Relaxed surfaces of N3Nb4Pt2 (R-3m)

Miller indices refer to the conventional cell with roughly a = 2.9 Å, c = 45.4 Å. A slab's termination, or an adsorbate's site, needn't be the most stable one. Unless it was free, the lattice is the bulk crystal's, which may come from another functional.

A (0001) slab with H added as an adsorbate (HN9Nb12Pt6), relaxed in RPBE with the first 21 atoms held:
28
Lattice="0 5.1268 0 -4.44 2.5634 0 0 0 27.7373" pbc="T T F"
Pt 0 0 6.186
Pt -1.48 2.563 6.186
Pt -2.96 5.127 6.186
Nb -2.96 1.709 8.311
Nb 0 1.709 8.311
Nb -1.48 4.272 8.311
N 0 0 9.776
N -1.48 2.563 9.776
N -2.96 5.127 9.776
Nb -2.96 1.709 11.209
Nb 0 1.709 11.209
Nb -1.48 4.272 11.209
N 0 0 12.619
N -1.48 2.563 12.619
N -2.96 5.127 12.619
Nb -1.48 0.854 14.028
Nb -2.96 3.418 14.028
Nb 0 3.418 14.028
N 0 0 15.461
N -1.48 2.563 15.461
N -2.96 5.127 15.461
Nb -1.466 0.846 16.921
Nb -2.974 3.41 16.921
Nb 0 3.434 16.921
Pt 0 0 19.121
Pt -1.48 2.563 19.067
Pt -2.96 5.127 19.067
H 0 0 20.761

A (0001) slab with H added as an adsorbate (HN9Nb12Pt6), relaxed in RPBE with the first 21 atoms held:
28
Lattice="0 5.1268 0 -4.44 2.5634 0 0 0 27.7373" pbc="T T F"
Pt 0 0 6.186
Pt -1.48 2.563 6.186
Pt -2.96 5.127 6.186
Nb -2.96 1.709 8.311
Nb 0 1.709 8.311
Nb -1.48 4.272 8.311
N 0 0 9.776
N -1.48 2.563 9.776
N -2.96 5.127 9.776
Nb -2.96 1.709 11.209
Nb 0 1.709 11.209
Nb -1.48 4.272 11.209
N 0 0 12.619
N -1.48 2.563 12.619
N -2.96 5.127 12.619
Nb -1.48 0.854 14.028
Nb -2.96 3.418 14.028
Nb 0 3.418 14.028
N 0 0 15.461
N -1.48 2.563 15.461
N -2.96 5.127 15.461
Nb -1.48 0.854 16.929
Nb -2.96 3.418 16.917
Nb 0 3.418 16.917
Pt -0.04 0.023 19.085
Pt -1.48 2.518 19.085
Pt -2.92 5.15 19.085
H -1.48 0.854 20.128

A (0001) slab with H added as an adsorbate (HN9Nb12Pt6), relaxed in RPBE with the first 21 atoms held:
28
Lattice="0 5.1268 0 -4.44 2.5634 0 0 0 27.7373" pbc="T T F"
Pt 0 0 6.186
Pt -1.48 2.563 6.186
Pt -2.96 5.127 6.186
Nb -2.96 1.709 8.311
Nb 0 1.709 8.311
Nb -1.48 4.272 8.311
N 0 0 9.776
N -1.48 2.563 9.776
N -2.96 5.127 9.776
Nb -2.96 1.709 11.209
Nb 0 1.709 11.209
Nb -1.48 4.272 11.209
N 0 0 12.619
N -1.48 2.563 12.619
N -2.96 5.127 12.619
Nb -1.48 0.854 14.028
Nb -2.96 3.418 14.028
Nb 0 3.418 14.028
N 0 0 15.461
N -1.48 2.563 15.461
N -2.96 5.127 15.461
Nb -1.479 0.863 16.917
Nb -2.967 3.413 16.917
Nb -0.004 3.42 16.932
Pt -2.983 5.14 19.047
Pt -1.445 2.623 19.1
Pt -0.034 5.066 19.1
H -0.671 3.805 20.306

A (0001) slab with OH added as an adsorbate (HN9Nb12OPt6), relaxed in RPBE with the first 21 atoms held:
29
Lattice="0 5.1268 0 -4.44 2.5634 0 0 0 27.7373" pbc="T T F"
Pt 0 0 6.186
Pt -1.48 2.563 6.186
Pt -2.96 5.127 6.186
Nb -2.96 1.709 8.311
Nb 0 1.709 8.311
Nb -1.48 4.272 8.311
N 0 0 9.776
N -1.48 2.563 9.776
N -2.96 5.127 9.776
Nb -2.96 1.709 11.209
Nb 0 1.709 11.209
Nb -1.48 4.272 11.209
N 0 0 12.619
N -1.48 2.563 12.619
N -2.96 5.127 12.619
Nb -1.48 0.854 14.028
Nb -2.96 3.418 14.028
Nb 0 3.418 14.028
N 0 0 15.461
N -1.48 2.563 15.461
N -2.96 5.127 15.461
Nb -1.466 0.846 16.922
Nb -2.974 3.41 16.922
Nb 0 3.434 16.921
Pt -1.484 2.564 19.046
Pt -2.956 5.127 19.046
Pt 0 0.003 19.079
O 0 4.91 21.136
H 0 0.642 21.593

A (0001) slab with OH added as an adsorbate (HN9Nb12OPt6), relaxed in RPBE with the first 21 atoms held:
29
Lattice="0 5.1268 0 -4.44 2.5634 0 0 0 27.7373" pbc="T T F"
Pt 0 0 6.186
Pt -1.48 2.563 6.186
Pt -2.96 5.127 6.186
Nb -2.96 1.709 8.311
Nb 0 1.709 8.311
Nb -1.48 4.272 8.311
N 0 0 9.776
N -1.48 2.563 9.776
N -2.96 5.127 9.776
Nb -2.96 1.709 11.209
Nb 0 1.709 11.209
Nb -1.48 4.272 11.209
N 0 0 12.619
N -1.48 2.563 12.619
N -2.96 5.127 12.619
Nb -1.48 0.854 14.028
Nb -2.96 3.418 14.028
Nb 0 3.418 14.028
N 0 0 15.461
N -1.48 2.563 15.461
N -2.96 5.127 15.461
Nb -1.474 0.868 16.927
Nb -2.968 3.406 16.927
Nb -0.001 3.419 16.911
Pt -2.958 5.126 19.021
Pt -1.438 2.631 19.069
Pt -0.037 5.058 19.069
O -0.666 3.798 20.931
H -1.384 4.211 21.444
